Relaxed structures from a DFT study of interstitial H in amorphous InGaZnO4 of low density (4.75 g/cm³)

They can include metastable forms and reference structures, such as a clean host or a free molecule. Learned potentials proposed many of the starting structures, and made any amorphous part.

A periodic cell (Ga24HIn24O96Zn24, charge -1), relaxed in r2SCAN:
169
Lattice="13.9776 0 0 0 13.9776 0 0 0 13.9776" pbc="T T T"
O 2.115 1.408 0.207
O 12.829 3.108 0.233
In 0.582 4.407 0.234
Zn 3.93 0.596 0.319
O 13.362 10.287 0.274
O 10.531 12.681 0.288
O 13.19 0.423 0.356
O 2.356 5.681 0.539
O 10.566 5.418 0.616
O 10.303 9.626 0.75
O 8.836 7.51 0.843
Ga 10.68 7.728 0.815
Ga 8.686 5.682 0.928
O 7.575 11.517 1.114
In 11.657 11.06 1.169
In 5.414 7.36 1.396
O 6.337 9.186 1.538
In 8.399 9.504 1.45
Ga 12.809 1.831 1.604
Zn 10.516 3.682 1.586
H 7.007 6.019 1.563
O 3.464 8.254 1.656
In 0.86 12.036 1.656
Ga 2.097 7.004 1.765
O 0.354 7.645 1.819
O 4.258 11.392 1.9
O 4.676 0.705 2.002
O 5.729 3.669 2.03
Ga 6.029 10.979 2.018
Zn 1.807 1.318 2.258
O 0.26 4.687 2.265
O 1.459 10.194 2.34
O 12.896 12.416 2.286
O 2.844 2.949 2.543
O 11.392 7.296 2.48
Ga 3.242 9.92 2.501
O 2.06 13.441 2.471
O 8.837 4.671 2.59
O 11.487 2.495 2.744
Ga 4.631 2.393 2.797
O 0.076 1.79 2.889
Zn 3.862 13.151 2.982
Zn 6.816 4.871 3.127
In 13.116 6.265 3.102
O 12.078 10.007 3.117
Ga 1.763 4.199 3.331
O 5.393 6.506 3.295
O 2.285 6.104 3.393
Zn 0.073 9.268 3.397
O 9.003 9.614 3.47
O 6.284 10.983 3.87
Ga 12.622 11.62 3.922
In 10.85 8.593 4.066
In 9.99 5.037 4.293
Ga 3.899 6.057 4.294
O 3.678 9.762 4.26
O 12.088 4.951 4.448
O 5.106 2.13 4.524
In 12.979 2.697 4.513
O 13.359 7.774 4.59
Ga 7.727 10.184 4.646
O 0.09 10.921 4.734
O 11.23 12.457 4.712
O 0.812 3.747 4.83
O 4.145 13.055 4.858
O 3.515 4.405 4.959
O 9.857 6.959 4.989
O 6.662 5.127 5.117
Zn 6.224 7.111 5.132
In 4.716 11.177 5.368
Zn 5.218 3.702 5.564
O 9.146 3.69 5.596
O 7.226 8.669 5.646
Zn 4.942 0.597 5.669
Zn 3.349 8.539 5.682
O 8.29 11.585 5.729
Zn 11.821 13.894 5.662
O 13.268 1.01 5.847
O 4.381 7.001 5.776
Zn 10.176 11.387 5.865
O 10.463 9.457 6.04
Zn 1.97 4.432 6.132
O 6.83 0.5 6.193
O 11.873 3.149 6.408
Zn 12.32 5.002 6.467
Zn 0.397 10.488 6.475
In 13.939 7.541 6.603
In 8.961 7.986 6.562
O 1.655 8.724 6.561
Zn 10.017 2.433 6.704
Ga 7.365 12.81 6.728
In 7.676 4.431 6.864
O 0.269 5.523 6.981
O 10.665 0.636 7.15
O 4.046 9.839 7.077
O 5.847 11.835 7.065
O 5.867 3.505 7.453
O 13.135 9.204 7.534
O 8.42 6.192 7.585
O 4.495 1.275 7.662
O 10.674 11.773 7.706
In 12.592 1.686 7.819
O 2.603 4.412 7.933
O 1.391 11.101 7.977
In 6.778 1.444 8.059
O 11.625 5.841 8.077
Ga 2.523 9.561 8.127
O 8.484 2.792 8.19
Zn 4.001 3.173 8.188
In 11.207 9.774 8.167
Ga 9.931 13.334 8.348
O 8.115 13.491 8.283
Zn 4.866 11.098 8.396
Ga 0.891 4.561 8.544
O 9.87 8.196 8.512
O 0.225 2.827 8.681
Ga 9.926 6.333 8.662
O 13.412 0.13 9.033
O 11.239 2.762 9.212
Ga 4.122 0.757 9.414
O 1.551 8.655 9.406
Zn 0.017 9.856 9.41
O 2.64 13.659 9.351
Ga 2.113 11.941 9.495
O 3.535 10.759 9.608
In 1.113 1.194 9.704
Ga 9.502 3.237 9.694
In 12.067 4.582 9.822
O 12.25 10.524 9.809
O 5.896 0.822 9.949
O 0.021 5.401 9.902
O 3.123 2.252 9.973
O 9.823 5.06 9.976
In 12.483 12.59 10.146
O 10.536 13.45 10.051
O 0.661 11.622 10.532
Zn 2.01 8.121 11.149
O 8.852 2.395 11.192
Zn 9.625 0.501 11.399
Zn 0.926 5.514 11.57
O 2.681 6.445 11.616
O 1.148 1.02 11.726
O 11.79 4.233 11.858
In 6.379 0.79 11.995
O 11.353 1.037 12.234
In 2.858 2.357 12.186
O 12.653 12.448 12.218
O 1.437 3.859 12.429
O 0.919 9.078 12.356
O 8.12 13.702 12.431
O 4.357 0.712 12.475
In 0.283 11.082 12.515
O 4.192 3.881 12.788
Ga 11.572 2.738 12.879
Ga 8.518 3.076 12.93
Ga 3.471 5.589 13.03
Zn 11.81 5.733 13.073
O 13.809 6.084 13.144
O 6.852 2.352 13.233
O 11.714 7.672 13.309
Ga 11.809 13.618 13.329
Ga 0.863 0.309 13.368
O 7.903 4.736 13.506
O 1.322 12.516 13.639
O 5.101 6.17 13.746
In 13.684 8.175 13.796
O 10.004 2.706 13.916
In 5.896 4.136 13.969
Zn 8.605 12.68 13.968

A periodic cell (Ga24HIn24O96Zn24, charge -1), relaxed in HSE06:
169
Lattice="13.9776 0 0 0 13.9776 0 0 0 13.9776" pbc="T T T"
O 2.129 1.382 0.207
O 12.827 3.116 0.216
In 0.556 4.444 0.217
O 13.321 10.258 0.231
Zn 3.933 0.567 0.318
O 10.544 12.656 0.279
O 13.19 0.438 0.36
O 2.335 5.703 0.514
O 10.56 5.426 0.619
O 8.833 7.509 0.835
Ga 10.676 7.718 0.813
O 10.293 9.617 0.773
Ga 8.684 5.682 0.925
O 7.556 11.5 1.096
In 11.662 11.036 1.161
In 5.393 7.363 1.393
In 8.378 9.495 1.416
O 6.323 9.178 1.498
Ga 12.815 1.857 1.596
Zn 10.483 3.668 1.601
H 7.014 6.015 1.558
O 3.455 8.254 1.688
In 0.873 12.06 1.69
Ga 2.084 7.004 1.759
O 0.346 7.636 1.787
O 4.25 11.386 1.898
O 4.678 0.704 2.003
O 5.742 3.653 2.014
Ga 6.016 10.961 2.006
O 0.25 4.718 2.245
Zn 1.818 1.323 2.26
O 1.445 10.206 2.332
O 12.901 12.379 2.277
O 11.394 7.314 2.484
Ga 3.225 9.928 2.511
O 2.062 13.448 2.509
O 2.854 2.955 2.558
O 8.858 4.672 2.6
O 11.5 2.494 2.746
Ga 4.641 2.39 2.796
O 0.089 1.83 2.871
Zn 3.872 13.155 2.996
Zn 6.823 4.859 3.116
In 13.107 6.277 3.108
O 12.059 9.999 3.131
Ga 1.742 4.199 3.303
O 5.405 6.493 3.276
O 2.309 6.078 3.365
Zn 0.067 9.273 3.408
O 8.95 9.616 3.439
O 6.25 10.952 3.86
Ga 12.61 11.611 3.923
In 10.767 8.617 4.019
In 9.979 5.054 4.314
Ga 3.912 6.043 4.272
O 3.632 9.811 4.279
O 5.121 2.136 4.519
In 12.997 2.682 4.515
O 12.064 4.98 4.451
O 13.473 7.74 4.581
Ga 7.703 10.188 4.642
O 0.073 10.925 4.745
O 11.226 12.454 4.707
O 0.806 3.766 4.814
O 4.155 13.059 4.874
O 3.539 4.414 4.977
O 9.815 6.981 4.962
O 6.681 5.125 5.117
Zn 6.229 7.106 5.129
In 4.711 11.188 5.378
Zn 5.237 3.705 5.565
O 7.236 8.671 5.646
Zn 4.941 0.613 5.677
O 9.178 3.735 5.657
O 4.379 7.019 5.733
Zn 3.356 8.558 5.686
O 8.272 11.611 5.684
Zn 11.771 13.907 5.664
O 13.255 0.99 5.826
Zn 10.152 11.387 5.849
O 10.448 9.456 6.011
Zn 1.983 4.429 6.117
O 6.819 0.501 6.224
O 11.916 3.135 6.399
Zn 12.325 4.997 6.469
Zn 0.423 10.487 6.481
In -0.001 7.543 6.594
In 8.963 7.994 6.559
O 1.673 8.729 6.589
Ga 7.363 12.81 6.731
Zn 10.053 2.474 6.774
In 7.673 4.449 6.881
O 0.261 5.532 6.99
O 4.058 9.834 7.094
O 5.864 11.811 7.063
O 10.677 0.639 7.176
O 5.877 3.518 7.461
O 13.138 9.187 7.519
O 8.41 6.213 7.588
O 4.496 1.297 7.685
O 10.639 11.754 7.693
In 12.624 1.667 7.803
O 2.591 4.403 7.928
O 1.408 11.099 7.998
In 6.773 1.454 8.069
O 11.598 5.828 8.082
Ga 2.541 9.562 8.147
In 11.221 9.778 8.144
O 8.464 2.803 8.211
Zn 4.008 3.194 8.22
O 8.125 13.484 8.277
Zn 4.916 11.048 8.413
Ga 9.935 13.321 8.355
Ga 0.879 4.531 8.527
O 9.881 8.21 8.493
O 0.262 2.779 8.648
Ga 9.914 6.348 8.666
O 13.412 0.128 9.055
O 11.22 2.794 9.159
Ga 4.125 0.765 9.427
O 1.573 8.663 9.427
Zn 0.036 9.868 9.398
O 2.65 13.655 9.374
Ga 2.138 11.932 9.519
O 3.564 10.761 9.622
In 1.12 1.176 9.72
Ga 9.492 3.253 9.702
In 12.038 4.591 9.819
O 12.264 10.546 9.77
O 0.008 5.333 9.899
O 5.901 0.822 9.952
O 3.127 2.247 9.998
O 9.8 5.077 9.978
O 10.541 13.432 10.056
In 12.487 12.59 10.161
O 0.689 11.605 10.556
O 8.874 2.4 11.197
Zn 2.047 8.142 11.172
Zn 9.622 0.488 11.402
Zn 0.939 5.495 11.552
O 2.687 6.439 11.609
O 1.153 1.026 11.736
O 11.752 4.222 11.845
In 6.376 0.782 11.994
In 2.862 2.354 12.201
O 12.688 12.468 12.218
O 11.334 1.03 12.264
O 0.95 9.082 12.389
O 8.104 13.693 12.429
O 4.37 0.706 12.478
O 1.456 3.86 12.456
In 0.299 11.078 12.533
O 4.196 3.877 12.792
Ga 11.553 2.738 12.883
Ga 8.511 3.08 12.924
Ga 3.466 5.58 13.026
Zn 11.783 5.732 13.056
O 13.789 6.084 13.102
O 6.846 2.359 13.201
O 11.707 7.67 13.309
Ga 11.82 13.611 13.339
Ga 0.86 0.306 13.372
O 7.894 4.732 13.509
O 1.306 12.513 13.67
O 5.089 6.162 13.761
In 13.675 8.166 13.775
O 9.989 2.715 13.919
In 5.895 4.133 13.963
Zn 8.61 12.669 13.965

A periodic cell (Ga24HIn24O96Zn24, charge -1), relaxed in r2SCAN:
169
Lattice="13.9776 0 0 0 13.9776 0 0 0 13.9776" pbc="T T T"
In 5.898 4.067 0.043
O 9.968 2.75 0.1
O 13.272 10.301 0.133
O 2.152 1.418 0.157
In 0.588 4.352 0.178
O 10.526 12.698 0.223
O 13.257 0.372 0.294
Zn 4.002 0.655 0.288
O 12.799 3.063 0.365
O 2.377 5.715 0.438
O 10.201 9.684 0.637
O 10.748 5.354 0.725
Ga 10.608 7.839 0.716
O 8.778 7.423 0.8
Ga 8.912 5.574 0.918
In 11.623 11.1 1.079
O 7.556 11.533 1.14
In 5.252 7.471 1.387
O 6.271 9.219 1.421
In 8.32 9.477 1.374
Ga 12.878 1.639 1.649
O 3.352 8.314 1.591
In 0.83 12.118 1.566
Ga 2.02 6.992 1.685
O 0.3 7.675 1.696
Zn 10.957 3.722 1.816
O 4.257 11.424 1.897
O 4.643 0.735 2.011
O 5.727 3.65 2.077
Ga 6.02 10.988 2.053
Zn 1.848 1.366 2.21
O 0.326 4.809 2.151
O 1.389 10.252 2.187
O 12.879 12.509 2.216
O 11.297 7.45 2.398
Ga 3.159 9.99 2.436
O 2.033 13.479 2.439
O 2.845 3.015 2.533
O 8.582 4.946 2.628
O 11.496 2.128 2.772
Ga 4.597 2.403 2.842
O 0.169 1.935 2.881
In 12.989 6.267 2.897
O 12.079 10.121 2.971
Zn 3.825 13.166 2.969
O 5.527 6.427 3.143
Ga 1.731 4.256 3.298
Zn 6.772 4.758 3.28
O 2.38 6.127 3.285
Zn 0.073 9.273 3.276
O 8.944 9.591 3.376
O 11.712 4.744 3.672
Ga 12.657 11.689 3.846
In 10.833 8.779 3.905
O 6.254 10.784 3.897
Ga 3.996 6.026 4.17
O 3.517 9.81 4.202
In 12.858 2.851 4.445
In 9.76 5.331 4.374
O 13.393 7.753 4.375
O 5.016 2.136 4.578
O 0.085 10.902 4.644
Ga 7.751 10.071 4.698
O 11.278 12.457 4.724
O 0.644 4.014 4.755
O 4.154 13.015 4.826
O 3.447 4.468 4.964
O 6.521 5.106 5.224
Zn 6.293 7.096 5.233
H 11.796 6.665 5.307
In 4.668 11.119 5.335
O 9.027 3.671 5.481
Zn 11.797 0.01 5.561
O 4.41 7.094 5.575
Zn 3.216 8.511 5.562
Zn 4.907 0.559 5.677
Zn 5.086 3.694 5.657
O 7.482 8.501 5.655
O 8.316 11.559 5.652
O 13.166 1.19 5.807
O 10.491 9.404 5.886
Zn 10.201 11.367 5.852
Zn 1.847 4.577 6.092
O 6.801 0.429 6.162
O 11.726 6.759 6.266
In 9.328 7.601 6.345
O 11.782 3.323 6.417
Zn 0.344 10.492 6.407
In 13.774 7.554 6.484
O 1.564 8.668 6.491
Zn 9.938 2.458 6.607
Ga 7.352 12.738 6.678
In 7.647 4.355 6.901
O 4.005 9.76 7.005
O 5.867 11.709 7.01
O 10.627 0.659 7.089
Zn 12.194 5.029 7.062
O 0.238 5.564 7.109
O 5.832 3.441 7.496
O 8.597 6.031 7.544
O 13.107 9.285 7.495
O 4.472 1.195 7.637
O 10.65 11.731 7.699
In 12.477 1.751 7.802
O 1.433 11.115 7.846
O 2.572 4.31 7.858
In 6.778 1.374 8.033
Ga 2.463 9.52 8.024
O 8.48 2.709 8.178
Zn 3.981 3.109 8.187
In 11.159 9.716 8.179
O 8.097 13.426 8.238
Zn 4.856 11.003 8.339
Ga 9.914 13.33 8.295
O 9.911 8.079 8.413
Ga 0.945 4.612 8.591
O 0.052 2.929 8.838
O 11.585 5.684 8.773
Ga 9.833 6.248 8.949
O 13.369 0.165 8.954
O 11.148 2.729 9.303
O 2.595 13.649 9.339
Ga 4.103 0.71 9.393
O 1.53 8.659 9.355
Zn 13.943 9.82 9.36
Ga 2.105 11.911 9.398
O 3.522 10.734 9.558
In 1.069 1.194 9.662
Ga 9.407 3.273 9.753
O 12.202 10.493 9.819
O 5.878 0.789 9.923
O 3.106 2.233 9.925
O 0.176 5.391 10.021
In 12.461 12.572 10.049
O 10.533 13.471 9.996
In 12.369 4.254 10.051
O 9.222 5.034 10.153
O 0.629 11.6 10.415
Zn 2.067 8.176 11.085
O 8.776 2.337 11.251
Zn 9.627 0.502 11.366
Zn 1.094 5.612 11.641
O 2.829 6.546 11.625
O 1.161 1.044 11.676
In 6.428 0.825 11.945
O 11.696 4.179 11.971
In 2.885 2.382 12.139
O 12.677 12.5 12.123
O 11.31 1.069 12.273
O 0.918 9.093 12.28
O 4.393 0.773 12.445
O 1.416 3.834 12.372
In 0.271 11.097 12.417
O 8.118 13.673 12.406
O 4.227 3.921 12.764
Ga 11.496 2.717 13.047
Ga 8.525 3.038 13.012
Ga 3.592 5.652 13.03
Zn 11.839 5.736 13.072
O 13.818 6.085 13.121
O 11.667 7.66 13.249
Ga 0.923 0.303 13.299
O 6.851 2.311 13.302
Ga 11.827 13.618 13.271
O 1.353 12.501 13.548
O 7.9 4.712 13.631
In 13.653 8.2 13.69
O 5.218 6.153 13.834
Zn 8.579 12.682 13.959

A periodic cell (Ga24HIn24O96Zn24, charge -1), relaxed in HSE06:
169
Lattice="13.9776 0 0 0 13.9776 0 0 0 13.9776" pbc="T T T"
In 5.889 4.064 0.03
O 9.953 2.783 0.096
O 13.232 10.263 0.087
O 2.157 1.386 0.161
In 0.563 4.394 0.16
O 10.535 12.663 0.22
O 13.25 0.394 0.307
Zn 3.986 0.614 0.295
O 12.793 3.085 0.341
O 2.356 5.743 0.41
O 10.732 5.381 0.714
Ga 10.608 7.805 0.727
O 10.198 9.655 0.674
O 8.773 7.416 0.799
Ga 8.899 5.569 0.913
In 11.63 11.065 1.069
O 7.532 11.509 1.115
In 8.297 9.462 1.333
In 5.23 7.465 1.373
O 6.255 9.203 1.392
Ga 12.882 1.688 1.634
O 3.347 8.31 1.634
In 0.85 12.136 1.612
Ga 2.009 6.991 1.684
O 0.29 7.661 1.667
Zn 10.932 3.747 1.834
O 4.249 11.414 1.9
O 4.654 0.725 2.011
Ga 6.006 10.964 2.042
O 5.747 3.63 2.055
O 0.321 4.821 2.134
Zn 1.854 1.368 2.219
O 1.377 10.257 2.191
O 12.884 12.462 2.204
O 11.301 7.448 2.419
O 2.864 3.007 2.548
Ga 3.144 9.994 2.456
O 2.04 13.485 2.485
O 8.609 4.942 2.631
O 11.511 2.151 2.772
Ga 4.617 2.394 2.835
O 0.176 1.969 2.861
In 13.001 6.273 2.916
O 12.056 10.106 2.981
Zn 3.843 13.167 2.987
O 5.524 6.401 3.103
Ga 1.719 4.243 3.271
Zn 6.786 4.753 3.262
O 2.394 6.092 3.255
Zn 0.065 9.274 3.296
O 8.874 9.586 3.342
O 11.712 4.759 3.673
Ga 12.635 11.674 3.844
In 10.742 8.799 3.853
O 6.218 10.765 3.889
Ga 4.005 6.016 4.142
O 3.472 9.864 4.23
In 12.873 2.847 4.446
In 9.77 5.351 4.385
O 13.51 7.705 4.376
O 5.044 2.143 4.569
O 0.661 3.998 4.743
Ga 7.72 10.077 4.692
O 0.059 10.902 4.657
O 11.27 12.45 4.722
O 4.164 13.021 4.848
O 3.478 4.482 4.977
O 6.543 5.113 5.215
Zn 6.292 7.094 5.245
H 11.822 6.726 5.29
In 4.663 11.132 5.35
O 9.057 3.71 5.521
O 4.407 7.121 5.517
Zn 11.748 0.019 5.56
Zn 3.214 8.532 5.569
O 8.293 11.577 5.619
Zn 4.911 0.579 5.685
Zn 5.111 3.699 5.651
O 7.476 8.51 5.655
O 13.147 1.178 5.786
O 10.466 9.394 5.834
Zn 10.176 11.357 5.838
Zn 1.87 4.574 6.078
O 6.795 0.429 6.195
O 11.758 6.782 6.247
In 9.315 7.618 6.341
O 11.815 3.32 6.42
Zn 0.362 10.494 6.417
In 13.794 7.555 6.486
O 1.571 8.67 6.521
Zn 9.964 2.49 6.654
Ga 7.35 12.736 6.688
In 7.653 4.377 6.907
Zn 12.203 5.046 7.035
O 4.008 9.758 7.025
O 5.878 11.69 7.013
O 10.638 0.658 7.114
O 0.248 5.563 7.103
O 5.848 3.458 7.498
O 13.104 9.28 7.492
O 8.563 6.068 7.554
O 4.481 1.222 7.658
O 10.605 11.703 7.689
In 12.508 1.737 7.788
O 2.571 4.304 7.858
O 1.434 11.106 7.884
In 6.778 1.386 8.043
Ga 2.472 9.517 8.043
O 8.469 2.723 8.19
Zn 3.997 3.133 8.22
In 11.172 9.725 8.186
O 8.107 13.421 8.236
Ga 9.92 13.314 8.305
O 9.917 8.103 8.401
Zn 4.9 10.952 8.36
Ga 0.933 4.574 8.566
O 11.566 5.693 8.746
O 0.083 2.88 8.8
Ga 9.822 6.271 8.937
O 13.372 0.159 8.974
O 11.148 2.75 9.27
Zn 13.966 9.847 9.348
O 2.605 13.648 9.347
Ga 4.105 0.719 9.401
O 1.549 8.67 9.38
Ga 2.13 11.906 9.429
O 3.551 10.744 9.582
In 1.075 1.178 9.675
Ga 9.407 3.286 9.752
O 12.219 10.526 9.799
O 5.883 0.789 9.928
O 3.112 2.227 9.951
In 12.328 4.276 10.033
O 0.159 5.324 10.005
O 10.539 13.454 10.004
O 9.232 5.05 10.141
In 12.472 12.585 10.083
O 0.66 11.596 10.453
Zn 2.1 8.197 11.111
O 8.809 2.351 11.253
Zn 9.62 0.494 11.371
Zn 1.098 5.581 11.609
O 2.826 6.529 11.604
O 1.163 1.04 11.685
In 6.412 0.807 11.951
O 11.678 4.172 11.951
O 12.713 12.524 12.141
In 2.885 2.37 12.155
O 11.283 1.059 12.315
O 0.955 9.097 12.321
O 1.438 3.831 12.402
In 0.29 11.091 12.444
O 8.098 13.667 12.406
O 4.396 0.757 12.454
O 4.223 3.912 12.769
Ga 11.476 2.724 13.044
Ga 8.515 3.049 12.999
Ga 3.58 5.641 13.016
Zn 11.816 5.738 13.046
O 13.8 6.084 13.072
Ga 0.91 0.297 13.305
O 6.843 2.325 13.258
O 11.66 7.658 13.253
Ga 11.832 13.611 13.296
O 7.881 4.712 13.634
O 1.334 12.499 13.59
In 13.647 8.186 13.67
O 5.197 6.149 13.828
Zn 8.582 12.669 13.956

A periodic cell (Ga24HIn24O96Zn24, charge -1), relaxed in r2SCAN:
169
Lattice="13.9776 0 0 0 13.9776 0 0 0 13.9776" pbc="T T T"
In 5.858 4.098 0.031
Zn 8.598 12.667 0.03
O 2.13 1.389 0.151
O 12.788 3.09 0.234
In 0.55 4.447 0.192
O 13.299 10.326 0.155
O 10.556 12.663 0.176
O 13.233 0.367 0.289
Zn 3.948 0.585 0.318
O 2.324 5.749 0.489
O 10.729 5.348 0.743
O 10.216 9.663 0.769
Ga 10.649 7.832 0.939
Ga 8.905 5.608 0.981
O 8.797 7.434 0.965
In 11.639 11.076 1.147
O 7.59 11.54 1.238
In 5.259 7.493 1.346
Zn 10.9 3.609 1.504
O 6.308 9.213 1.533
Ga 12.893 1.714 1.565
In 8.362 9.494 1.575
In 0.798 12.068 1.593
O 3.369 8.322 1.69
Ga 2.03 7.028 1.755
O 0.288 7.659 1.803
O 4.284 11.412 1.936
O 4.641 0.696 2.024
O 5.772 3.599 2.053
Zn 1.878 1.309 2.195
O 0.231 4.75 2.218
Ga 6.042 10.989 2.163
O 1.378 10.221 2.278
O 12.858 12.45 2.275
O 2.054 13.425 2.415
O 2.864 2.975 2.502
Ga 3.161 10.018 2.52
O 11.261 7.321 2.614
O 11.564 2.354 2.736
O 8.63 4.894 2.685
O 0.17 1.847 2.831
Ga 4.622 2.369 2.837
Zn 3.83 13.131 3.018
In 13.054 6.306 3.094
O 5.537 6.361 3.055
O 12.055 10.034 3.066
Ga 1.734 4.203 3.264
Zn 6.767 4.734 3.266
O 2.362 6.069 3.313
Zn 0.035 9.319 3.43
O 8.981 9.556 3.564
Ga 12.559 11.648 3.923
O 6.277 10.814 4.008
Ga 4.037 5.965 4.111
In 10.877 8.674 4.224
In 9.918 5.122 4.295
O 3.509 9.895 4.284
O 11.993 4.98 4.384
In 13.019 2.66 4.493
O 5.11 2.109 4.557
O 13.336 7.781 4.6
O 11.159 12.549 4.639
O 0.026 10.938 4.739
O 0.798 3.807 4.782
Ga 7.757 10.066 4.833
O 3.55 4.404 4.924
O 4.149 13.025 4.872
O 6.597 5.105 5.199
O 9.851 7 5.183
Zn 6.328 7.077 5.282
O 4.443 7.024 5.514
H 9.015 7.384 5.513
Zn 3.298 8.476 5.531
In 4.665 11.154 5.497
Zn 4.923 0.558 5.705
Zn 5.17 3.65 5.658
Zn 11.737 13.946 5.66
O 13.249 0.994 5.817
O 9.156 3.9 5.756
O 7.429 8.513 5.808
O 8.268 11.491 5.909
Zn 10.177 11.492 5.891
O 10.756 9.674 6.001
Zn 1.988 4.504 6.074
O 6.801 0.419 6.224
O 11.919 3.178 6.365
Zn 12.291 5.041 6.407
O 1.673 8.662 6.502
Zn 0.481 10.47 6.451
In 13.928 7.535 6.639
Zn 10.041 2.568 6.776
Ga 7.255 12.719 6.844
In 7.609 4.54 7.012
O 0.245 5.496 6.956
O 4.176 9.566 6.979
O 10.634 0.736 7.156
O 5.743 11.766 7.213
O 5.836 3.495 7.514
O 13.197 9.218 7.559
O 4.479 1.252 7.656
O 8.113 6.394 7.744
O 10.762 11.902 7.736
In 12.611 1.71 7.801
O 2.6 4.414 7.891
O 11.583 6.043 7.928
O 1.61 11.063 7.858
In 6.792 1.44 8.05
In 7.566 8.568 8.043
Ga 2.649 9.464 8.074
In 11.202 9.785 8.067
O 8.454 2.847 8.228
Zn 3.945 3.127 8.225
Ga 9.895 13.41 8.335
O 8.081 13.507 8.325
Ga 9.848 6.534 8.416
Zn 5.409 10.249 8.404
Ga 0.872 4.482 8.491
O 0.33 2.715 8.599
O 9.701 8.38 8.595
O 13.391 0.099 8.975
O 11.244 2.905 9.132
O 1.573 8.57 9.315
Zn 0.077 9.859 9.341
Ga 4.164 0.693 9.403
Ga 2.371 11.76 9.438
O 2.733 13.541 9.438
O 3.726 10.499 9.457
In 1.151 1.047 9.646
Ga 9.506 3.347 9.687
In 11.973 4.779 9.748
O 9.816 5.201 9.78
O 12.268 10.505 9.756
O 0.001 5.34 9.851
O 5.922 0.856 9.954
O 3.137 2.192 9.953
In 12.389 12.559 10
O 10.497 13.531 10.046
O 0.849 11.469 10.432
Zn 2.026 8.136 11.076
O 8.913 2.509 11.215
Zn 9.604 0.555 11.411
Zn 0.939 5.521 11.507
O 2.697 6.451 11.589
O 1.14 1.045 11.677
O 11.7 4.308 11.818
In 6.384 0.796 11.99
In 2.849 2.362 12.148
O 12.751 12.515 12.063
O 11.359 1.064 12.206
O 0.95 9.054 12.344
O 1.43 3.876 12.415
In 0.314 11.075 12.399
O 4.375 0.733 12.483
O 8.129 13.749 12.488
Ga 11.564 2.771 12.802
O 4.179 3.899 12.796
Ga 8.522 3.12 12.966
Ga 3.472 5.61 13.016
Zn 11.814 5.772 13.066
O 13.792 6.115 13.068
O 6.851 2.406 13.183
Ga 11.846 13.596 13.218
Ga 0.907 0.267 13.288
O 11.673 7.664 13.441
O 1.344 12.48 13.581
O 7.896 4.755 13.69
O 5.125 6.162 13.799
In 13.674 8.21 13.764
O 10.03 2.754 13.902
